Relaxed structures: Fm-3m LiCl(100) on P-43m Cu3VSe4(100)

5 cells of LiCl(100) on 2 of Cu3VSe4(100), with [031] along [011]; the film is strained by −2.4% and −2.4% in the plane and +1.9% along its normal. The learned potential PET-MAD placed the film on the substrate, for up to three pairs of terminations. DFT then relaxed up to 6 Å on each side of the interface, with the rest of the substrate held and the rest of the film rigid, and the same atoms of each slab alone.

The interface (40 Cl, 24 Cu, 40 Li, 32 Se and 8 V atoms), relaxed in r2SCAN+rVV10:
144
Lattice="5.5464 5.5464 0 -5.5464 5.5464 0 0 0 56" pbc="T T F"
Cu 2.764 2.769 7.014
Se -1.466 4.08 8.107
Se 1.457 7.002 8.104
Se 1.376 1.379 8.162
Se -1.387 9.703 8.162
Cu -0.022 2.81 9.498
Cu -2.738 5.523 9.495
Cu 2.727 5.563 9.497
Cu 0.015 8.27 9.496
V 2.77 8.315 9.47
V 2.768 2.768 9.557
Se 1.412 4.126 10.873
Se -1.422 6.956 10.872
Se 4.125 6.958 10.851
Se 1.412 9.669 10.851
Cu -2.773 2.773 12.279
Cu 2.773 2.773 12.279
Se 1.415 1.415 13.694
Se -1.415 4.131 13.694
Se 4.131 4.131 13.694
Se 1.415 6.962 13.694
V -2.773 2.773 15.052
Cu 0 2.773 15.052
V 2.773 2.773 15.052
Cu -2.773 5.546 15.052
Cu 2.773 5.546 15.052
Cu 0 8.32 15.052
Se -1.415 1.415 16.41
Se -4.131 4.131 16.41
Se 1.415 4.131 16.41
Se -1.415 6.962 16.41
Cu -2.773 2.773 17.825
Cu 2.773 2.773 17.825
Se 1.415 1.415 19.241
Se -1.415 4.131 19.241
Se 4.131 4.131 19.241
Se 1.415 6.962 19.241
V -2.773 2.773 20.599
Cu 0 2.773 20.599
V 2.773 2.773 20.599
Cu -2.773 5.546 20.599
Cu 2.773 5.546 20.599
Cu 0 8.32 20.599
Se -1.415 1.415 21.956
Se -4.131 4.131 21.956
Se 1.415 4.131 21.956
Se -1.415 6.962 21.956
Cu -2.771 8.31 23.375
Cu 2.763 8.32 23.358
Se -1.435 4.145 24.764
Se -4.104 6.921 24.783
Se 1.378 6.989 24.77
Se -1.404 9.653 24.795
Cu 0.017 2.791 26.059
Cu 2.706 5.517 26.075
V 2.783 8.305 26.104
V 2.757 2.771 26.162
Cu -2.725 5.556 26.198
Cu -0.02 8.293 26.212
Se 4.183 6.885 27.374
Se -4.095 4.106 27.548
Se 1.404 4.099 27.462
Se -1.491 7.032 27.597
Cu 2.793 8.167 28.696
Li -2.557 7.69 30.329
Cl 0.715 1.081 30.751
Cl -1.505 5.419 30.844
Cl -0.373 8.785 30.836
Cl 1.884 4.4 30.912
Cl 2.916 7.707 30.858
Li -0.268 3.304 31.004
Li -3.777 4.458 30.955
Li 4.105 5.42 30.968
Li 0.637 6.532 31.016
Li 0.766 1.072 33.392
Li 1.873 4.341 33.411
Li -1.521 5.506 33.396
Li -0.423 8.789 33.389
Cl -0.395 3.264 33.468
Cl -3.728 4.367 33.458
Cl 4.074 5.512 33.458
Cl 0.736 6.587 33.477
Cl -2.6 7.694 33.501
Li 2.937 7.713 33.586
Cl 0.728 1.047 36.055
Li -0.382 3.266 36.055
Li -3.709 4.375 36.055
Cl 1.837 4.375 36.055
Cl -1.491 5.484 36.055
Li 4.056 5.484 36.055
Li 0.728 6.593 36.055
Li -2.6 7.703 36.055
Cl 2.946 7.703 36.055
Cl -0.382 8.812 36.055
Li 0.728 1.047 38.644
Cl -0.382 3.266 38.644
Cl -3.709 4.375 38.644
Li 1.837 4.375 38.644
Li -1.491 5.484 38.644
Cl 4.056 5.484 38.644
Cl 0.728 6.593 38.644
Cl -2.6 7.703 38.644
Li 2.946 7.703 38.644
Li -0.382 8.812 38.644
Cl 0.728 1.047 41.233
Li -0.382 3.266 41.233
Li -3.709 4.375 41.233
Cl 1.837 4.375 41.233
Cl -1.491 5.484 41.233
Li 4.056 5.484 41.233
Li 0.728 6.593 41.233
Li -2.6 7.703 41.233
Cl 2.946 7.703 41.233
Cl -0.382 8.812 41.233
Li 0.728 1.047 43.822
Cl -0.382 3.266 43.822
Cl -3.709 4.375 43.822
Li 1.837 4.375 43.822
Li -1.491 5.484 43.822
Cl 4.056 5.484 43.822
Cl 0.728 6.593 43.822
Cl -2.6 7.703 43.822
Li 2.946 7.703 43.822
Li -0.382 8.812 43.822
Cl 0.728 1.046 46.381
Li -0.375 3.271 46.449
Li -3.703 4.38 46.449
Cl 1.837 4.374 46.381
Cl -1.491 5.483 46.381
Li 4.062 5.489 46.449
Li 0.734 6.599 46.449
Li -2.594 7.708 46.449
Cl 2.946 7.702 46.381
Cl -0.381 8.811 46.381
Li 0.73 1.051 48.834
Li 1.839 4.378 48.834
Li -1.489 5.488 48.834
Li 2.949 7.706 48.834
Li -0.379 8.816 48.834
Cl -0.379 3.265 49.019
Cl -3.707 4.374 49.019
Cl 4.058 5.484 49.019
Cl 0.73 6.593 49.019
Cl -2.598 7.702 49.019

The strained slab of Fm-3m LiCl(100) alone (40 Cl and 40 Li atoms), relaxed in r2SCAN+rVV10:
80
Lattice="5.5464 5.5464 0 -5.5464 5.5464 0 0 0 32" pbc="T T F"
Cl 0.721 1.025 6.916
Cl 1.836 4.355 6.914
Cl -1.494 5.467 6.913
Cl 2.945 7.683 6.915
Cl -0.383 8.792 6.914
Li -0.38 3.252 7.114
Li -3.708 4.357 7.109
Li 4.063 5.475 7.112
Li 0.729 6.577 7.109
Li -2.605 7.686 7.11
Li 0.727 1.034 9.479
Li 1.837 4.361 9.47
Li -1.494 5.469 9.473
Li 2.941 7.683 9.472
Li -0.384 8.798 9.464
Cl -0.383 3.247 9.559
Cl -3.713 4.354 9.556
Cl 4.052 5.467 9.558
Cl 0.725 6.571 9.558
Cl -2.6 7.684 9.557
Cl 0.725 1.028 12.123
Li -0.384 3.247 12.123
Li -3.712 4.356 12.123
Cl 1.834 4.356 12.123
Cl -1.493 5.466 12.123
Li 4.053 5.466 12.123
Li 0.725 6.575 12.123
Li -2.603 7.684 12.123
Cl 2.944 7.684 12.123
Cl -0.384 8.793 12.123
Li 0.725 1.028 14.712
Cl -0.384 3.247 14.712
Cl -3.712 4.356 14.712
Li 1.834 4.356 14.712
Li -1.493 5.466 14.712
Cl 4.053 5.466 14.712
Cl 0.725 6.575 14.712
Cl -2.603 7.684 14.712
Li 2.944 7.684 14.712
Li -0.384 8.793 14.712
Cl 0.725 1.028 17.301
Li -0.384 3.247 17.301
Li -3.712 4.356 17.301
Cl 1.834 4.356 17.301
Cl -1.493 5.466 17.301
Li 4.053 5.466 17.301
Li 0.725 6.575 17.301
Li -2.603 7.684 17.301
Cl 2.944 7.684 17.301
Cl -0.384 8.793 17.301
Li 0.725 1.028 19.89
Cl -0.384 3.247 19.89
Cl -3.712 4.356 19.89
Li 1.834 4.356 19.89
Li -1.493 5.466 19.89
Cl 4.053 5.466 19.89
Cl 0.725 6.575 19.89
Cl -2.603 7.684 19.89
Li 2.944 7.684 19.89
Li -0.384 8.793 19.89
Cl 0.725 1.028 22.449
Cl 1.835 4.356 22.449
Cl -1.493 5.465 22.449
Cl 2.944 7.683 22.449
Cl -0.384 8.793 22.449
Li -0.378 3.252 22.517
Li -3.706 4.362 22.517
Li 4.059 5.471 22.517
Li 0.731 6.58 22.517
Li -2.597 7.689 22.517
Li 0.728 1.032 24.902
Li 1.837 4.36 24.902
Li -1.491 5.469 24.902
Li 2.946 7.688 24.902
Li -0.382 8.797 24.902
Cl -0.382 3.247 25.087
Cl -3.71 4.356 25.087
Cl 4.055 5.465 25.087
Cl 0.727 6.574 25.087
Cl -2.601 7.684 25.087
